Relaxed structures: C2/c Ta2O5(111) on R-3m RbLuO2(10-14)

1 cell of Ta2O5(111) on 2 of RbLuO2(10-14), with [1-10] along [1-210]; the film is strained by +4.3% and −3.0% in the plane and −0.3% along its normal. The learned potential PET-MAD placed the film on the substrate, for up to three pairs of terminations. DFT then relaxed up to 6 Å on each side of the interface, with the rest of the substrate held and the rest of the film rigid, and the same atoms of each slab alone.

The interface (16 Lu, 92 O, 16 Rb and 24 Ta atoms), relaxed in r2SCAN+rVV10:
148
Lattice="6.7329 0 0 0 7.5262 0 0 0 53.76" pbc="T T F"
Rb 1.688 4.44 7.26
Rb 5.055 4.44 7.26
O 3.365 6.816 7.593
O 6.731 6.816 7.593
Lu 1.682 0.636 7.884
Lu 5.048 0.636 7.884
O 0.001 2.181 7.982
O 3.367 2.181 7.982
O 1.683 0.789 10.01
O 5.05 0.789 10.01
Lu -0.001 2.297 10.205
Lu 3.366 2.297 10.205
Rb 0.002 5.937 10.195
Rb 3.368 5.937 10.195
O 1.683 3.724 10.485
O 5.05 3.724 10.485
O 0 2.307 12.483
O 3.366 2.307 12.483
Lu 1.683 3.76 12.741
Lu 5.05 3.76 12.741
Rb 1.683 7.523 12.741
Rb 5.05 7.523 12.741
O 0 5.214 12.999
O 3.366 5.214 12.999
O 1.683 3.813 14.979
O 5.05 3.813 14.979
Rb 0 1.503 15.237
Rb 3.366 1.503 15.237
Lu 0 5.266 15.237
Lu 3.366 5.266 15.237
O 1.683 6.719 15.496
O 5.05 6.719 15.496
O 0 5.318 17.476
O 3.366 5.318 17.476
Rb 1.683 3.009 17.734
Rb 5.05 3.009 17.734
Lu 1.683 6.772 17.734
Lu 5.05 6.772 17.734
O 0 0.699 17.992
O 3.366 0.699 17.992
O 1.683 6.824 19.972
O 5.05 6.824 19.972
Lu 0 0.751 20.23
Lu 3.366 0.751 20.23
Rb 0 4.515 20.23
Rb 3.366 4.515 20.23
O 1.683 2.205 20.489
O 5.05 2.205 20.489
O 3.376 0.812 22.471
O 6.716 0.807 22.463
Lu 1.666 2.237 22.741
Lu 5.056 2.233 22.7
Rb 5.064 6.037 22.722
Rb 1.679 6.107 22.868
O 0.009 3.716 23.048
O 3.335 3.698 23
O 1.651 2.3 24.91
O 5.053 2.319 24.943
Lu 3.418 3.695 25.14
Lu 6.622 3.695 25.242
O 5.003 5.098 25.215
Rb 3.556 0.064 25.398
Rb 6.704 0.024 25.609
O 1.859 5.392 25.818
O 2.316 3.383 27.231
O 6.662 4.617 27.439
Ta 1.924 5.346 27.725
O 0.196 1.689 27.777
O 2.113 7.284 27.763
O 4.076 1.622 27.929
Ta 2.101 1.775 28.137
O 3.759 4.991 28.492
O 5.531 6.92 28.51
Ta 5.528 1.184 29.021
Ta 5.597 4.997 28.963
O 0.877 5.541 29.426
O 1.964 2.503 29.798
O 6.02 3.166 29.831
O 0.251 0.618 30.483
O 4.346 1.196 30.62
O 5.499 5.721 30.945
Ta 0.68 2.668 31.323
Ta 0.776 6.414 31.259
O 2.676 6.419 31.317
O 0.936 4.402 31.779
O 3.777 3.709 31.886
O 2.063 1.718 32.323
Ta 4.026 5.463 32.315
Ta 3.953 1.703 32.352
O 5.937 2.377 32.583
O 0.365 6.912 32.996
O 4.508 7.488 33.129
O 5.417 4.967 33.77
O 2.823 5.542 33.904
O 3.987 2.55 34.316
Ta 5.955 3.215 34.549
O 1.122 3.198 34.595
Ta 5.931 6.995 34.579
O 6.154 1.22 35.018
O 2.268 0.525 35.175
Ta 2.494 2.275 35.612
O 0.566 6.073 35.598
Ta 2.467 6.053 35.641
O 4.434 6.721 35.873
O 5.595 3.729 36.286
O 3.005 4.305 36.419
O 3.914 1.784 37.06
O 1.32 2.359 37.194
O 2.484 6.893 37.606
Ta 4.452 0.032 37.839
O 6.352 0.015 37.885
Ta 4.428 3.812 37.869
O 4.651 5.563 38.308
O 0.765 4.868 38.465
Ta 0.964 2.87 38.931
O 5.795 2.89 38.888
Ta 0.991 6.618 38.902
O 2.931 3.538 39.163
O 4.092 0.546 39.576
O 1.502 1.122 39.709
O 2.411 6.127 40.35
O 6.55 6.702 40.484
O 0.981 3.71 40.896
Ta 2.962 4.379 41.15
Ta 2.904 0.632 41.168
O 4.859 4.373 41.24
O 3.152 2.384 41.606
O 5.991 1.742 41.738
Ta 6.259 3.462 42.222
O 4.264 7.216 42.152
Ta 6.172 7.199 42.198
O 1.412 0.423 42.52
O 2.579 4.881 42.869
O 6.704 5.514 43.003
O 0.918 2.977 43.738
O 5.045 3.628 43.885
O 5.999 0.615 43.992
Ta 1.404 1.145 44.536
Ta 1.464 4.956 44.531
O 1.572 6.773 44.82
O 3.252 1.292 44.941
Ta 5.087 0.834 45.6
Ta 4.89 4.281 45.577
O 2.946 4.524 45.588
O 0.023 4.678 45.762
O 0.315 1.288 46.055
O 4.828 6.611 46.061
O 4.865 2.676 46.493

The strained slab of C2/c Ta2O5(111) alone (60 O and 24 Ta atoms), relaxed in r2SCAN+rVV10:
84
Lattice="6.7329 0 0 0 7.5262 0 0 0 33.6" pbc="T T F"
O 2.048 3.439 7.022
O 6.575 4.795 7.497
O 2.065 7.005 7.479
O 0.152 1.448 7.787
Ta 1.812 5.264 7.944
O 3.96 1.588 7.959
Ta 2.016 1.847 7.954
O 3.648 4.815 8.624
O 5.337 6.861 8.723
Ta 5.443 1.15 9.012
Ta 5.499 4.958 9.017
O 0.892 5.509 9.544
O 1.86 2.521 9.64
O 5.984 3.13 9.823
O 0.208 0.599 10.535
O 4.329 1.229 10.674
O 5.496 5.689 11.031
Ta 0.642 2.646 11.314
Ta 0.736 6.435 11.344
O 2.645 6.423 11.385
O 0.923 4.368 11.792
O 3.752 3.725 11.946
O 2.046 1.732 12.294
Ta 3.943 1.725 12.395
Ta 4.004 5.478 12.376
O 5.925 2.398 12.646
O 0.353 6.933 13.058
O 4.495 7.509 13.191
O 5.404 4.987 13.832
O 2.811 5.563 13.966
O 3.975 2.57 14.378
Ta 5.942 3.236 14.611
Ta 5.918 7.016 14.642
O 1.109 3.219 14.658
O 6.141 1.241 15.08
O 2.256 0.545 15.237
Ta 2.481 2.296 15.674
O 0.553 6.093 15.66
Ta 2.454 6.073 15.703
O 4.422 6.741 15.936
O 5.583 3.75 16.348
O 2.992 4.326 16.481
O 3.901 1.804 17.122
O 1.308 2.38 17.256
O 2.472 6.913 17.668
O 6.339 0.036 17.947
Ta 4.439 0.053 17.901
Ta 4.415 3.833 17.932
O 4.638 5.584 18.37
O 0.753 4.889 18.527
O 5.783 2.91 18.95
Ta 0.951 2.89 18.993
Ta 0.978 6.639 18.964
O 2.919 3.558 19.226
O 4.08 0.567 19.638
O 1.489 1.143 19.771
O 2.398 6.147 20.412
O 6.538 6.723 20.546
O 0.969 3.73 20.958
Ta 2.891 0.653 21.23
Ta 2.949 4.4 21.212
O 4.847 4.393 21.303
O 3.139 2.405 21.668
O 5.978 1.763 21.8
O 4.251 7.236 22.214
Ta 6.246 3.482 22.285
Ta 6.159 7.22 22.261
O 1.399 0.444 22.582
O 2.566 4.902 22.931
O 6.691 5.535 23.065
O 0.906 2.997 23.801
O 5.033 3.648 23.947
O 5.987 0.636 24.055
Ta 1.391 1.166 24.598
Ta 1.452 4.976 24.593
O 1.559 6.793 24.883
O 3.239 1.313 25.004
Ta 4.877 4.302 25.639
Ta 5.074 0.855 25.662
O 2.934 4.545 25.65
O 0.01 4.699 25.824
O 0.302 1.308 26.117
O 4.816 6.631 26.123
O 4.852 2.696 26.555
